Relaxed structures: P-421m AgYTe2(100) on Fd-3m Si(100)

4 cells of AgYTe2(100) on 9 of Si(100), with [012] along [011]; the film is strained by +4.6% and −3.9% in the plane and −0.1% along its normal. The learned potential PET-MAD placed the film on the substrate, for up to three pairs of terminations. DFT then relaxed up to 6 Å on each side of the interface, with the rest of the substrate held and the rest of the film rigid, and the same atoms of each slab alone.

The interface (28 Ag, 18 H, 153 Si, 56 Te and 28 Y atoms), relaxed in r2SCAN+rVV10:
283
Lattice="-11.5209 0 0 -3.8403 -11.5209 0 0 0 64" pbc="T T F"
H -13.438 -9.861 7.692
H -9.598 -9.861 7.692
H -5.758 -9.861 7.692
H -13.438 -6.021 7.692
H -9.598 -6.021 7.692
H -5.758 -6.021 7.692
H -9.598 -2.181 7.692
H -5.758 -2.181 7.692
H -1.918 -2.181 7.692
H -13.447 -7.83 8.842
H -9.606 -7.83 8.842
H -5.766 -7.83 8.842
H -9.606 -3.99 8.842
H -5.766 -3.99 8.842
H -1.926 -3.99 8.842
H -9.606 -0.15 8.842
H -5.766 -0.15 8.842
H -1.926 -0.15 8.842
Si -13.441 -9.298 9.066
Si -9.601 -9.298 9.066
Si -5.761 -9.298 9.066
Si -9.601 -5.457 9.066
Si -5.761 -5.457 9.066
Si -1.92 -5.457 9.066
Si -9.601 -1.617 9.066
Si -5.761 -1.617 9.066
Si -1.92 -1.617 9.066
Si -11.522 -9.625 10.357
Si -7.682 -9.625 10.357
Si -3.842 -9.625 10.357
Si -11.522 -5.785 10.357
Si -7.682 -5.785 10.357
Si -3.842 -5.785 10.357
Si -11.522 -1.945 10.357
Si -7.682 -1.945 10.357
Si -3.842 -1.945 10.357
Si -11.521 -7.703 11.714
Si -7.68 -7.703 11.714
Si -3.84 -7.703 11.714
Si -11.521 -3.863 11.714
Si -7.68 -3.863 11.714
Si -3.84 -3.863 11.714
Si -11.521 -0.022 11.714
Si -7.68 -0.022 11.714
Si -3.84 -0.022 11.714
Si -13.441 -11.519 13.07
Si -9.601 -11.519 13.07
Si -5.761 -11.519 13.07
Si -13.441 -7.679 13.07
Si -9.601 -7.679 13.07
Si -5.761 -7.679 13.07
Si -9.601 -3.838 13.07
Si -5.761 -3.838 13.07
Si -1.921 -3.838 13.07
Si -13.441 -9.601 14.425
Si -9.601 -9.601 14.425
Si -5.76 -9.601 14.425
Si -9.601 -5.76 14.425
Si -5.76 -5.76 14.425
Si -1.92 -5.76 14.425
Si -9.601 -1.92 14.425
Si -5.76 -1.92 14.425
Si -1.92 -1.92 14.425
Si -11.521 -9.601 15.782
Si -7.681 -9.601 15.782
Si -3.84 -9.601 15.782
Si -11.521 -5.76 15.782
Si -7.681 -5.76 15.782
Si -3.84 -5.76 15.782
Si -11.521 -1.92 15.782
Si -7.681 -1.92 15.782
Si -3.84 -1.92 15.782
Si -11.521 -7.681 17.14
Si -7.681 -7.681 17.14
Si -3.84 -7.681 17.14
Si -11.521 -3.84 17.14
Si -7.681 -3.84 17.14
Si -3.84 -3.84 17.14
Si -7.681 0 17.14
Si -3.84 0 17.14
Si 0 0 17.14
Si -13.441 -7.681 18.498
Si -9.601 -7.681 18.498
Si -5.76 -7.681 18.498
Si -9.601 -3.84 18.498
Si -5.76 -3.84 18.498
Si -1.92 -3.84 18.498
Si -9.601 0 18.498
Si -5.76 0 18.498
Si -1.92 0 18.498
Si -13.441 -9.601 19.855
Si -9.601 -9.601 19.855
Si -5.76 -9.601 19.855
Si -9.601 -5.76 19.855
Si -5.76 -5.76 19.855
Si -1.92 -5.76 19.855
Si -9.601 -1.92 19.855
Si -5.76 -1.92 19.855
Si -1.92 -1.92 19.855
Si -11.521 -9.601 21.213
Si -7.681 -9.601 21.213
Si -3.84 -9.601 21.213
Si -11.521 -5.76 21.213
Si -7.681 -5.76 21.213
Si -3.84 -5.76 21.213
Si -11.521 -1.92 21.213
Si -7.681 -1.92 21.213
Si -3.84 -1.92 21.213
Si -11.521 -7.681 22.571
Si -7.681 -7.681 22.571
Si -3.84 -7.681 22.571
Si -11.521 -3.84 22.571
Si -7.681 -3.84 22.571
Si -3.84 -3.84 22.571
Si -7.681 0 22.571
Si -3.84 0 22.571
Si 0 0 22.571
Si -13.441 -7.681 23.929
Si -9.601 -7.681 23.929
Si -5.76 -7.681 23.929
Si -9.601 -3.84 23.929
Si -5.76 -3.84 23.929
Si -1.92 -3.84 23.929
Si -9.601 0 23.929
Si -5.76 0 23.929
Si -1.92 0 23.929
Si -13.441 -9.601 25.287
Si -9.601 -9.601 25.287
Si -5.76 -9.601 25.287
Si -9.601 -5.76 25.287
Si -5.76 -5.76 25.287
Si -1.92 -5.76 25.287
Si -9.601 -1.92 25.287
Si -5.76 -1.92 25.287
Si -1.92 -1.92 25.287
Si -11.5 -9.552 26.617
Si -3.846 -9.643 26.621
Si -11.499 -5.762 26.622
Si -7.678 -5.758 26.632
Si -3.85 -1.905 26.634
Si -7.689 -9.648 26.706
Si -3.879 -5.747 26.664
Si -11.525 -1.928 26.656
Si -7.673 -1.909 26.67
Si -3.871 -7.73 27.944
Si -11.427 -11.438 27.962
Si -11.488 -7.651 27.996
Si -7.661 -7.666 27.994
Si -11.532 -3.874 27.986
Si -7.71 -3.865 28.019
Si -3.94 -3.788 28.002
Si -0.03 -0.01 28.024
Si -3.875 -0.081 28.116
Si -13.376 -11.403 29.224
Si -13.469 -7.615 29.27
Si -1.978 -3.915 29.256
Si -5.745 -7.788 29.378
Si -9.559 -7.639 29.368
Si -9.636 -3.806 29.411
Si -5.841 -3.763 29.448
Si -1.923 -0.128 29.471
Si -5.803 -0.038 29.544
Si -8.994 -1.772 30.479
Si -13.602 -9.499 30.596
Si -5.363 -5.797 30.578
Si -9.256 -9.531 30.745
Si -2.223 -5.768 30.672
Si -1.501 -2.162 30.672
Si -6.005 -9.716 30.814
Si -9.762 -5.728 30.765
Si -6.589 -1.935 30.909
Te -11.482 -9.265 32.132
Te -7.462 -5.835 32.144
Ag -3.946 -9.561 32.244
Ag -11.717 -6.199 32.209
Te -3.319 -2.664 32.418
Te -10.313 -0.752 32.464
Ag -6.114 -11.493 33.079
Ag -6.647 -3.277 33.145
Y -3.716 -5.706 33.21
Y -11.893 -3.151 33.21
Y -7.563 -8.727 33.314
Y -7.616 -0.49 33.757
Te -8.639 -11.213 34.636
Te -4.809 -8.283 34.612
Te -12.689 -5.675 34.804
Te -9.02 -3.025 34.845
Te -8.668 -7.028 35.526
Te -4.878 -4.047 35.451
Te -0.967 -1.191 35.5
Te -12.473 -10.003 35.689
Y -3.669 -10.143 36.906
Y -11.297 -7.326 36.933
Y -7.491 -4.422 36.942
Y -3.666 -1.472 36.895
Ag -8.67 -1.028 36.909
Ag -8.572 -9.431 36.951
Ag -4.733 -6.479 36.982
Ag -12.45 -3.676 36.951
Te -6.39 -10.529 38.36
Te -2.55 -7.649 38.36
Te -10.23 -4.769 38.36
Te -6.39 -1.889 38.36
Te -10.528 -9.229 39.071
Te -6.688 -6.349 39.071
Te -2.847 -3.469 39.071
Te -10.528 -0.589 39.071
Ag -14.364 -9.591 40.485
Y -7.847 -8.968 40.481
Ag -10.523 -6.71 40.485
Y -4.007 -6.088 40.481
Ag -6.683 -3.83 40.485
Y -11.688 -3.207 40.481
Ag -2.843 -0.95 40.485
Y -7.847 -0.327 40.481
Te -8.933 -11.481 41.915
Te -5.093 -8.601 41.915
Te -12.773 -5.721 41.915
Te -8.933 -2.84 41.915
Te -12.477 -9.901 42.634
Te -8.636 -7.021 42.634
Te -4.796 -4.141 42.634
Te -0.956 -1.26 42.634
Y -3.638 -10.158 44.042
Ag -8.641 -9.544 44.042
Y -11.319 -7.278 44.042
Ag -4.801 -6.663 44.042
Y -7.478 -4.398 44.042
Ag -12.481 -3.783 44.042
Y -3.638 -1.518 44.042
Ag -8.641 -0.903 44.042
Te -6.39 -10.529 45.477
Te -2.55 -7.649 45.477
Te -10.23 -4.769 45.477
Te -6.39 -1.889 45.477
Te -10.528 -9.229 46.188
Te -6.688 -6.349 46.188
Te -2.847 -3.469 46.188
Te -10.528 -0.589 46.188
Ag -14.364 -9.591 47.602
Y -7.847 -8.968 47.598
Ag -10.523 -6.71 47.602
Y -4.007 -6.088 47.598
Ag -6.683 -3.83 47.602
Y -11.688 -3.207 47.598
Ag -2.843 -0.95 47.602
Y -7.847 -0.327 47.598
Te -8.933 -11.481 49.032
Te -5.093 -8.601 49.032
Te -12.773 -5.721 49.032
Te -8.933 -2.84 49.032
Te -12.477 -9.901 49.751
Te -8.636 -7.021 49.751
Te -4.796 -4.141 49.751
Te -0.956 -1.26 49.751
Y -3.649 -10.23 51.134
Ag -8.712 -9.49 51.126
Y -11.33 -7.349 51.134
Ag -4.872 -6.61 51.126
Y -7.49 -4.469 51.134
Ag -12.553 -3.73 51.126
Y -3.649 -1.589 51.134
Ag -8.712 -0.849 51.126
Te -6.453 -10.501 52.504
Te -2.613 -7.621 52.504
Te -10.293 -4.74 52.504
Te -6.453 -1.86 52.504
Te -10.413 -9.108 53.44
Te -6.572 -6.228 53.44
Te -2.732 -3.348 53.44
Te -10.413 -0.468 53.44
Ag -3.813 -9.56 54.284
Ag -11.493 -6.68 54.284
Ag -7.653 -3.799 54.284
Ag -3.813 -0.919 54.284
Y -7.546 -9.018 54.805
Y -3.705 -6.138 54.805
Y -11.386 -3.257 54.805
Y -7.546 -0.377 54.805
Te -8.874 -11.22 56.371
Te -5.034 -8.34 56.371
Te -12.714 -5.46 56.371
Te -8.874 -2.58 56.371

The strained slab of P-421m AgYTe2(100) alone (28 Ag, 56 Te and 28 Y atoms), relaxed in r2SCAN+rVV10:
112
Lattice="-11.5209 0 0 -3.8403 -11.5209 0 0 0 38.4" pbc="T T F"
Te -10.269 -9.274 6.84
Te -6.428 -6.393 6.84
Te -2.59 -3.509 6.843
Te -10.271 -0.629 6.843
Y -7.756 -8.666 8.399
Y -3.916 -5.786 8.4
Y -11.597 -2.906 8.4
Y -7.756 -0.026 8.399
Ag -14.694 -10.527 8.917
Ag -10.864 -7.666 8.923
Ag -7.021 -4.784 8.922
Ag -3.174 -1.888 8.918
Te -8.761 -11.44 9.789
Te -4.922 -8.559 9.79
Te -12.6 -5.681 9.787
Te -8.76 -2.801 9.787
Te -12.471 -9.972 10.742
Te -8.633 -7.091 10.74
Te -4.793 -4.211 10.74
Te -0.951 -1.332 10.742
Y -3.692 -10.118 12.097
Ag -8.645 -9.598 12.07
Y -11.373 -7.236 12.098
Ag -4.804 -6.717 12.07
Y -7.532 -4.357 12.098
Ag -12.486 -3.841 12.068
Y -3.692 -1.477 12.097
Ag -8.646 -0.961 12.068
Te -6.406 -10.534 13.512
Te -2.566 -7.654 13.512
Te -10.247 -4.773 13.512
Te -6.406 -1.893 13.512
Te -10.544 -9.234 14.223
Te -6.704 -6.354 14.223
Te -2.864 -3.473 14.223
Te -10.544 -0.593 14.223
Ag -14.38 -9.595 15.636
Y -7.864 -8.972 15.633
Ag -10.54 -6.715 15.636
Y -4.023 -6.092 15.633
Ag -6.699 -3.834 15.636
Y -11.704 -3.212 15.633
Ag -2.859 -0.954 15.636
Y -7.864 -0.331 15.633
Te -8.949 -11.485 17.066
Te -5.109 -8.605 17.066
Te -12.79 -5.725 17.066
Te -8.949 -2.845 17.066
Te -12.493 -9.905 17.786
Te -8.653 -7.025 17.786
Te -4.812 -4.145 17.786
Te -0.972 -1.265 17.786
Y -3.654 -10.163 19.194
Ag -8.657 -9.548 19.193
Y -11.335 -7.282 19.194
Ag -4.817 -6.668 19.193
Y -7.495 -4.402 19.194
Ag -12.497 -3.788 19.193
Y -3.654 -1.522 19.194
Ag -8.657 -0.907 19.193
Te -6.406 -10.534 20.629
Te -2.566 -7.654 20.629
Te -10.247 -4.773 20.629
Te -6.406 -1.893 20.629
Te -10.544 -9.234 21.34
Te -6.704 -6.354 21.34
Te -2.864 -3.473 21.34
Te -10.544 -0.593 21.34
Y -7.864 -8.972 22.75
Y -4.023 -6.092 22.75
Y -11.704 -3.212 22.75
Y -7.864 -0.331 22.75
Ag -14.38 -9.595 22.753
Ag -10.54 -6.715 22.753
Ag -6.699 -3.834 22.753
Ag -2.859 -0.954 22.753
Te -8.949 -11.485 24.183
Te -5.109 -8.605 24.183
Te -12.79 -5.725 24.183
Te -8.949 -2.845 24.183
Te -12.493 -9.905 24.903
Te -8.653 -7.025 24.903
Te -4.812 -4.145 24.903
Te -0.972 -1.265 24.903
Y -3.666 -10.234 26.286
Ag -8.729 -9.495 26.278
Y -11.346 -7.354 26.286
Ag -4.888 -6.614 26.278
Y -7.506 -4.473 26.286
Ag -12.569 -3.734 26.278
Y -3.666 -1.593 26.286
Ag -8.729 -0.854 26.278
Te -6.469 -10.505 27.656
Te -2.629 -7.625 27.656
Te -10.309 -4.745 27.656
Te -6.469 -1.865 27.656
Te -10.429 -9.113 28.592
Te -6.589 -6.232 28.592
Te -2.749 -3.352 28.592
Te -10.429 -0.472 28.592
Ag -3.829 -9.564 29.436
Ag -11.51 -6.684 29.436
Ag -7.669 -3.804 29.436
Ag -3.829 -0.924 29.436
Y -7.562 -9.022 29.957
Y -3.722 -6.142 29.957
Y -11.402 -3.262 29.957
Y -7.562 -0.382 29.957
Te -8.89 -11.225 31.523
Te -5.05 -8.344 31.523
Te -12.73 -5.464 31.523
Te -8.89 -2.584 31.523
